Relaxed structures: amorphous Si67Zr17Al9Ca7 oxynitride with 28% N

A learned potential made each cell by melting and quenching, and DFT then relaxed it at 0 K.

A cell of the glass, with its volume free (Al3Ca3N17O44Si25Zr6), relaxed in r2SCAN+rVV10:
98
Lattice="10.7922 0 0 0 10.7922 0 0 0 10.7922" pbc="T T T"
O 9.28 9.469 0.147
Zr 4.793 4.273 0.221
O 0.081 2.771 0.405
N 7.068 8.147 0.409
N 6.79 2.797 0.544
O 1.914 7.462 0.734
O 2.645 3.13 0.77
O 5.794 0.217 0.968
Si 9.913 4.003 0.963
N 4.812 6.157 1.051
Al 0.166 6.801 1.109
Si 4.413 10.175 1.077
Si 8.469 8.623 1.299
O 0.163 5.113 1.493
Si 5.911 7.485 1.481
Al 3.379 7.199 1.643
O 3.394 0.542 1.711
N 4.591 8.674 1.902
Si 3.103 2.105 1.999
O 8.975 3.317 2.111
N 9.415 7.417 2.063
Si 7.444 2.821 2.204
O 4.448 3.067 2.256
O 8.087 9.733 2.396
O 7.271 1.344 2.784
O 6.812 7.125 2.849
O 2.145 2.131 3.276
O 2.926 6.881 3.278
N 6.665 3.812 3.401
Si 8.396 6.98 3.395
Si 7.655 10.767 3.502
O 0.559 10.712 3.643
Si 5.025 3.55 3.754
O 8.587 5.526 4.092
Si 1.684 0.968 4.348
O 4.135 4.787 4.329
Ca 4.072 8.818 4.264
O 6.419 10.146 4.372
Si 2.903 5.847 4.505
O 8.828 0.278 4.554
O 4.699 2.231 4.641
Si 7.781 4.246 4.696
O 1.456 5.163 4.728
O 8.643 7.992 4.666
Si 10.37 0.163 4.925
O 8.861 3.051 4.963
N 2.792 10.748 5.066
N 0.416 1.645 5.395
O 3.114 6.942 5.733
O 5.773 8.224 5.934
Si 5.193 1.604 6.046
Si 10.083 2.819 6.045
O 6.85 4.505 5.999
Si 6.332 9.791 5.996
O 6.788 1.793 6.113
Si 0.791 5.278 6.244
O 10.514 9.906 6.165
Zr 9.291 8.323 6.478
N 4.999 10.75 6.491
N 10.338 4.323 6.71
N 0.516 6.957 6.721
Si 3.278 10.462 6.653
Si 2.145 7.507 6.961
N 7.695 9.881 6.974
O 2.131 4.724 7.12
O 4.625 2.639 7.21
O 9.631 1.81 7.336
Si 6.122 7.372 7.323
O 5.167 6.094 7.38
O 7.737 7.042 7.434
N 2.692 9.029 7.39
Zr 7.817 1.131 7.642
O 2.916 0.826 7.724
Zr 5.808 4.292 7.728
Ca 0.714 0.588 7.987
O 2.556 6.765 8.513
O 7.398 3.082 8.594
Si 2.532 5.101 8.636
Ca 9.774 5.678 8.634
O 5.73 8.347 8.569
O 9.348 8.773 8.578
Al 3.546 2.215 8.668
N 3.863 4.214 9.13
O 1.837 2.219 9.281
Zr 7.37 9.168 9.319
N 7.147 0.431 9.5
Zr 2.52 8.684 9.611
O 1.326 4.725 9.732
N 0.896 9.737 9.653
O 6.342 4.886 9.777
Si 10.344 8.824 9.867
O 4.781 1.925 9.958
Si 7.568 3.797 10.083
O 10.508 7.239 10.23
Si 1.412 3.218 10.44
N 8.983 4.506 10.45
O 3.864 9.857 10.388
Si 6.154 1.272 10.575

A cell of the glass, with its volume free (Al4Ca2N18O45Si25Zr7), relaxed in r2SCAN+rVV10:
101
Lattice="10.6907 0 0 0 10.6907 0 0 0 10.6907" pbc="T T T"
N 10.486 8.028 0.077
Al 6.029 5.379 0.42
Si 7.045 2.448 0.499
N 2.233 5.528 0.646
O 4.812 6.668 0.613
N 2.644 8.406 0.648
Si 3.507 9.964 0.652
Zr 9.305 9.652 0.933
O 0.062 0.74 1.057
O 1.832 2.753 1.131
Si 3.269 6.852 1.119
O 9.55 5.821 1.249
O 4.916 9.608 1.334
O 6.379 3.783 1.356
O 7.084 6.199 1.543
O 7.258 1.309 1.603
Zr 6.45 8.355 1.555
O 2.541 0.1 1.717
Si 2.379 4.194 1.735
Si 1.402 1.286 1.777
O 4.007 4.246 1.894
Si 8.454 5.842 2.436
Si 5.331 3.729 2.641
N 7.747 9.656 2.637
O 3.191 6.927 2.795
O 10.312 9.174 2.781
Si 7.66 0.616 3.01
O 5.08 2.19 2.964
Ca 1.763 8.914 2.958
O 8.593 4.323 3.059
O 1.812 4.368 3.236
O 1.401 1.47 3.388
O 8.874 1.615 3.496
N 8.505 7.13 3.476
O 5.508 7.742 3.488
O 5.863 4.632 3.826
Si 9.702 8.193 3.949
Si 9.041 3.15 4.107
Si 4.084 7.314 4.14
O 6.536 0.522 4.24
Si 5.197 1.424 4.38
O 0.449 7.462 4.415
O 3.806 0.617 4.481
O 10.574 3.371 4.605
O 3.33 8.718 4.625
Si 2.299 1.212 4.727
Zr 6.978 8.536 4.711
Si 1.397 3.921 4.758
N 8.942 8.926 5.322
O 4.19 6.271 5.36
N 2.428 2.746 5.508
N 8.077 3.246 5.477
N 1.526 10.585 5.524
O 5.282 2.505 5.564
O 1.477 5.275 5.674
Zr 6.494 4.64 5.777
O 6.971 6.724 5.755
Si 0.817 6.773 5.87
Si 2.583 9.222 6.064
O 5.822 9.26 6.138
N 9.395 0.856 6.642
N 2.05 7.674 6.574
Al 3.926 2.881 6.652
O 10.16 6.585 6.721
Si 0.419 0.392 6.788
Si 9.118 9.8 6.767
Si 8.579 2.405 6.878
O 4.895 4.35 7.221
Zr 8.348 7.027 7.283
O 10.677 9.574 7.265
N 3.506 9.924 7.306
O 7.719 5.11 7.412
Zr 3.492 6.34 7.354
Si 5.069 9.264 7.584
O 7.255 2.623 7.845
O 1.273 1.162 7.944
O 9.711 3.126 7.857
N 8.123 9.027 7.879
O 4.816 7.661 8.005
O 4.432 1.985 8.109
Al 2.468 0.005 8.63
Al 5.777 3.283 8.641
O 2.641 4.855 8.562
N 5.941 10.247 8.752
Zr 8.653 4.374 9.055
O 1.881 7.097 9.232
Si 5.017 0.898 9.333
Si 7.549 9.767 9.295
O 8.563 6.479 9.433
O 1.284 9.799 9.526
O 6.38 4.698 9.575
Ca 10.326 1.648 9.652
N 10.674 5.164 9.679
Si 1.624 5.489 9.668
O 8.686 0.161 9.858
N 3.604 0.285 10.009
N 5.858 2.091 10.111
Si 1.334 8.35 10.163
Si 9.862 6.475 10.486
O 8.454 3 10.583
N 7.597 8.772 10.688

A cell of the glass, with its volume free (Al3Ca3N17O44Si25Zr6), relaxed in r2SCAN+rVV10:
98
Lattice="10.7061 0 0 0 10.7061 0 0 0 10.7061" pbc="T T T"
Si 2.92 0.04 0.074
N 4.149 9.42 0.061
N 4.422 6.527 0.215
O 9.496 1.904 0.29
O 9.364 7.643 0.303
Si 5.82 9.866 0.383
O 0.728 3.61 0.457
O 6.784 8.531 0.667
Al 2.597 3.007 0.768
Zr 0.706 8.355 0.767
O 1.587 10.118 0.776
O 5.869 2.588 0.922
N 3.439 1.403 1.003
O 7.782 5.706 1.021
Si 3.887 7.923 1.015
O 9.434 10.021 1.099
Si 1.213 5.106 1.15
Si 9.121 6.497 1.444
Si 9.621 0.888 1.521
O 2.402 7.666 1.562
Si 4.964 1.537 1.795
N 0.02 6.058 1.864
N 5.614 10.65 1.902
N 2.427 4.362 2.067
O 0.295 1.215 2.315
O 4.812 8.097 2.363
O 8.343 1.115 2.514
O 8.704 7.192 2.926
O 0.467 8.82 2.935
Ca 7.768 9.547 2.854
Si 4.821 9.572 3.059
O 4.887 2.013 3.336
O 8.384 4.55 3.304
O 3.244 9.895 3.376
Si 2.464 4.13 3.736
Si 1.722 9.458 3.833
Si 0.6 1.621 3.873
Zr 8.069 2.628 3.868
O 1.823 2.662 4.021
Si 8.224 5.964 4.042
Zr 0.385 6.885 3.958
O 5.953 9.59 4.188
O 9.994 2.388 4.407
O 1.686 5.408 4.422
O 6.71 6.394 4.419
N 1.097 0.144 4.638
O 3.879 4.064 4.561
Si 4.994 2.85 4.746
O 6.462 3.487 4.792
O 1.812 8.158 4.831
N 9.524 6.171 5.109
O 7.665 1.245 5.323
O 4.619 7.778 5.723
Si 5.958 6.929 5.754
O 4.726 1.776 5.952
Ca 2.795 6.549 6.228
Ca 5.338 9.982 6.182
Si 1.58 0.082 6.267
O 7.126 7.852 6.483
O 3.175 10.682 6.588
O 10.521 4.015 6.679
O 5.646 5.63 6.693
Si 10.019 5.604 6.672
O 1.454 1.764 6.777
Si 8.075 1.363 6.855
O 9.695 1.392 6.882
N 0.567 6.682 7.077
Si 0.058 2.534 7.262
N 0.768 9.724 7.255
O 4.007 3.713 7.419
O 7.134 0.121 7.537
N 8.545 5.652 7.593
Zr 3.502 1.783 7.654
Si 8.031 7.251 7.703
Si 0.282 8.143 7.829
Si 4.911 4.94 7.943
O 9.272 8.315 7.995
N 7.622 2.426 8.149
O 3.703 5.985 8.458
Al 7.874 4.225 8.62
Si 6.723 1.118 8.851
O 0.255 2.657 8.854
O 5.169 1.707 9.011
O 7.166 7.629 9.034
Si 0.92 10.221 8.953
N 2.311 0.516 9.234
N 6.095 4.677 9.221
O 10.044 10.652 9.309
N 0.85 8.528 9.42
O 9.102 4.232 9.888
Zr 8.641 9.381 9.921
Si 3.315 5.547 10.039
N 6.933 10.697 10.087
Si 10.177 3.11 10.189
Al 5.203 3.231 10.151
N 3.514 3.868 10.165
O 1.758 5.878 10.49
Zr 6.439 6.528 10.562

A cell of the glass, with its volume free (Al3Ca3N17O44Si25Zr6), relaxed in r2SCAN+rVV10:
98
Lattice="10.8188 0 0 0 10.8188 0 0 0 10.8188" pbc="T T T"
O 10.297 2.009 0.04
N 3.363 1.277 0.145
Si 10.41 0.422 0.192
Si 3.745 2.936 0.193
O 2.312 8.15 0.246
O 5.596 10.725 0.191
Si 1.519 4.938 0.402
Zr 8.843 3.179 0.7
O 7.667 1.604 1.239
O 4.638 7.859 1.158
Si 4.257 0.296 1.263
O 0.327 4.239 1.309
Si 6.664 0.35 1.421
O 6.925 4.108 1.377
N 2.625 5.743 1.374
Si 5.837 6.784 1.408
Si 3.065 7.382 1.453
O 10.24 0.021 1.745
O 7.628 9.906 1.695
O 3.979 3.249 1.753
O 3.125 10.105 1.902
O 7.187 7.398 2.123
N 5.381 0.643 2.54
Al 3.673 4.755 2.468
O 9.078 3.819 2.636
O 5.153 5.838 2.6
Si 10.612 4.251 2.868
Si 7.623 8.805 2.854
O 2.92 7.561 3.055
Si 10.336 10.213 3.181
Ca 6.972 2.91 3.345
O 9.304 8.858 3.32
O 0.955 9.452 3.395
Si 2.421 10.323 3.37
O 0.055 5.697 3.489
O 0.482 3.042 3.716
O 2.347 1.012 3.763
O 6.721 9.227 4.084
O 3.683 4.549 4.209
O 10.218 0.526 4.303
Al 4.975 5.713 4.43
Zr 10.619 7.389 4.5
O 3.364 9.514 4.484
Si 3.089 7.879 4.635
O 6.515 4.94 4.694
Si 10.506 2.075 4.8
Zr 5.402 10.732 4.794
O 9.031 2.604 5.103
N 6.469 1.48 5.192
Ca 2.841 2.627 5.165
O 1.653 7.445 5.232
O 8.86 6.311 5.319
N 4.44 7.177 5.4
Si 7.549 5.45 5.807
O 0.688 2.195 6.067
N 10.123 8.421 6.201
O 3.755 0.769 6.33
O 6.807 6.904 6.526
O 5.633 9.444 6.488
Zr 7.71 2.133 6.631
O 1.684 9.931 6.629
Si 5.384 7.851 6.683
N 7.82 4.295 6.955
Si 0.503 8.992 7.249
Zr 8.717 7.481 7.274
Si 2.62 0.264 7.369
Al 0.623 2.813 7.744
O 3.713 3.574 7.835
O 8.095 0.533 7.869
O 6.008 2.212 7.88
N 1.262 4.654 7.893
O 9.755 3.057 8.15
O 5.709 5.045 8.23
N 1.115 7.658 8.185
O 10.476 10.063 8.158
N 9.606 5.933 8.293
N 4.937 7.75 8.349
N 1.812 1.482 8.355
Si 8.797 4.386 8.351
Si 5.231 3.465 8.451
O 8.063 8.897 8.53
Ca 5.722 10.602 8.518
Si 0.463 6.054 8.561
Si 8.96 10.254 8.671
Si 2.679 4.457 8.757
N 3.195 10.233 8.829
Si 5.104 6.261 9.135
O 3.439 5.922 9.173
Zr 2.856 8.205 9.183
Si 2.299 0.623 9.768
N 7.981 4.128 9.851
N 5.179 3.395 10.157
O 0.735 5.909 10.189
O 9.146 10.574 10.242
N 2.401 3.766 10.306
O 1.045 10.733 10.541
Si 6.5 4.413 10.687
N 5.928 6.062 10.657

A cell of the glass, with its volume free (Al4Ca2N18O47Si26Zr7), relaxed in r2SCAN+rVV10:
104
Lattice="11.0114 0 0 0 11.0114 0 0 0 11.0114" pbc="T T T"
Si 0.186 0.427 0.079
Al 2.826 3.567 0.201
O 7.121 0.094 0.332
Zr 8.767 9.933 0.421
N 10.921 9.825 0.544
Si 5.579 10.987 0.868
O 1.086 1.265 1.144
O 2.057 8.3 1.332
N 9.998 3.378 1.393
O 4.476 6.65 1.369
N 5.325 9.486 1.574
O 8.741 5.905 1.749
O 5.378 1.335 1.752
O 3.542 3.165 1.799
Si 0.588 8.903 1.82
N 8.096 8.652 1.932
O 10.589 7.644 2.065
Si 9.075 4.416 2.279
Zr 3.854 8.192 2.366
Si 9.037 7.322 2.548
O 7.661 3.619 2.589
Zr 0.129 2.17 2.652
Si 4.401 2.165 2.721
Si 6.646 9.227 2.668
O 9.798 0.793 3.14
O 0.836 9.658 3.206
O 6.769 10.64 3.447
O 3.452 1.117 3.545
O 6.028 5.348 3.518
O 5.996 7.99 3.539
O 9.924 4.494 3.701
Si 6.768 3.96 3.88
O 3.77 9.571 3.919
N 5.531 2.678 4.112
O 1.271 2.816 4.07
N 8.891 6.923 4.221
Si 5.588 6.639 4.363
N 3.908 6.849 4.506
O 8.905 9.598 4.46
Si 9.415 0.096 4.556
Si 3.61 0.014 4.702
Al 6.57 0.709 4.776
Si 9.215 5.381 4.902
Al 0.817 9.486 4.906
N 7.815 4.295 5.24
O 10.861 0.002 5.417
N 8.271 1.055 5.428
O 1.704 7.949 5.428
Al 9.074 8.244 5.516
O 2.312 10.444 5.585
N 5.044 0.049 5.69
Si 4.724 3.095 5.68
O 4.518 4.684 5.754
O 6.27 6.756 5.815
Zr 3.526 8.573 5.834
Si 3.354 5.814 5.882
O 3.338 2.388 5.951
Zr 1.378 3.125 6.001
N 1.796 5.178 6.064
O 10.437 2.643 6.208
O 10.072 5.734 6.236
O 10.676 8.694 6.17
Si 9.216 1.732 6.688
O 5.977 2.921 6.707
Si 7.335 3.83 6.808
Zr 0.669 6.795 6.932
N 8.259 7.938 7.118
Si 7.027 6.746 7.245
N 3.594 6.878 7.221
O 1.638 1.108 7.405
Si 5.129 10.658 7.368
Zr 0.355 10.456 7.532
O 8.248 2.723 7.615
O 7.253 5.184 7.696
O 9.625 0.531 7.773
N 4.162 9.345 7.751
O 6.72 10.318 7.813
O 4.814 1.01 8.182
O 0.984 8.697 8.312
Si 7.427 8.866 8.286
O 1.082 3.268 8.432
N 6.205 7.64 8.442
Si 4.506 7.786 8.372
Si 1.719 1.8 8.871
O 0.587 5.858 8.896
Ca 7.716 0.984 9.225
Si 0.464 4.358 9.532
O 0.892 0.516 9.581
O 8.322 9.352 9.561
Si 4.444 1.501 9.667
O 9.981 3.75 9.723
N 2.976 2.211 9.887
O 4.067 7.378 9.918
O 5.609 2.622 9.961
Ca 1.718 7.496 10.126
Si 6.487 3.861 10.503
O 4.643 0.172 10.57
O 3.523 5.004 10.566
N 6.197 5.413 10.646
O 7.84 3.049 10.718
N 9.637 1.079 10.836
Si 9.454 2.783 10.943
O 1.19 4.133 10.943
Si 4.668 6.069 10.879

A cell of the glass, with its volume free (Al3Ca3N17O44Si25Zr6), relaxed in r2SCAN+rVV10:
98
Lattice="10.8193 0 0 0 10.8193 0 0 0 10.8193" pbc="T T T"
O 6.713 1.589 0.082
N 4.677 8.352 0.052
O 6.838 6.575 0.226
Si 5.289 6.822 0.402
O 9.12 0.66 0.505
O 1.953 7.056 0.76
Si 8.654 9.966 0.925
O 5.205 3.545 1.083
N 2.693 10.317 1.148
Zr 10.704 7.879 1.243
Si 6.08 2.217 1.432
O 9.092 6.495 1.377
O 7.161 10.07 1.567
N 2.417 2.289 1.688
O 4.745 6.691 1.928
Zr 3.449 8.236 1.886
O 9.802 9.474 1.982
Si 3.237 0.822 2.135
N 5.047 1.021 2.138
O 7.317 2.637 2.437
O 6.81 5.176 2.546
Si 6.004 10.487 2.62
O 1.526 4.666 2.691
Si 8.161 6.138 2.703
O 5.055 9.166 2.936
O 0.252 7.088 2.975
Si 2.077 3.18 3.131
Si 7.413 3.9 3.504
O 7.694 7.495 3.464
Ca 4.684 5.232 3.634
Si 1.295 6.004 3.634
O 2.97 0.473 3.702
N 8.86 4.914 3.698
N 2.747 6.915 3.691
O 3.372 3.461 4.094
N 6.677 10.607 4.159
O 1.064 2.435 4.269
Zr 6.447 8.492 4.605
N 6.401 3.553 4.786
Ca 4.602 1.705 4.922
Ca 1.199 0.064 4.963
Si 9.758 5.188 5.126
N 0.616 5.402 5.075
O 4.875 7.432 5.107
Si 3.216 7.459 5.211
Si 7.539 0.107 5.547
O 8.91 0.923 5.645
O 2.535 8.88 5.605
O 9.765 3.713 5.817
Zr 1.089 3.484 6.018
O 9.025 6.314 6.092
O 7.628 9.371 6.163
Si 6.438 3.886 6.444
O 2.881 6.349 6.416
O 6.49 0.801 6.596
Al 9.16 2.314 6.736
O 6.625 5.522 6.71
O 4.218 10.574 6.662
O 4.905 3.567 6.991
N 2.571 2.441 7.261
Si 7.994 6.136 7.346
Al 2.883 9.529 7.264
O 1.554 10.735 7.334
N 0.029 2.173 7.4
N 7.624 3.093 7.386
Si 5.383 0.262 7.64
Si 2.858 6.97 7.921
Si 1.39 1.41 7.966
N 4.109 8.049 8.019
O 1.62 8.129 7.994
O 10.07 9.001 8.012
Si 3.987 2.779 8.118
O 7.649 7.507 8.187
Zr 8.203 9.48 8.433
O 4.912 1.488 8.519
N 8.621 5.283 8.667
O 5.864 9.889 8.711
O 8.193 0.604 8.881
Si 7.827 3.82 8.895
O 2.346 5.912 9.004
Si 0.357 8.396 8.999
Si 4.563 8.962 9.33
O 3.289 10.092 9.292
O 6.346 4.03 9.555
O 1.66 1.253 9.75
N 3.649 3.325 9.687
O 8.733 2.947 9.946
N 0.009 6.99 9.972
Zr 8.529 6.756 10.125
O 0.853 9.494 10.166
Si 8.203 1.456 10.259
Si 4.959 4.109 10.37
O 4.522 5.657 10.426
Si 1.423 5.987 10.351
N 8.672 8.885 10.413
Si 2.127 10.531 10.388
Al 2.189 2.98 10.774
O 1.208 4.45 10.761
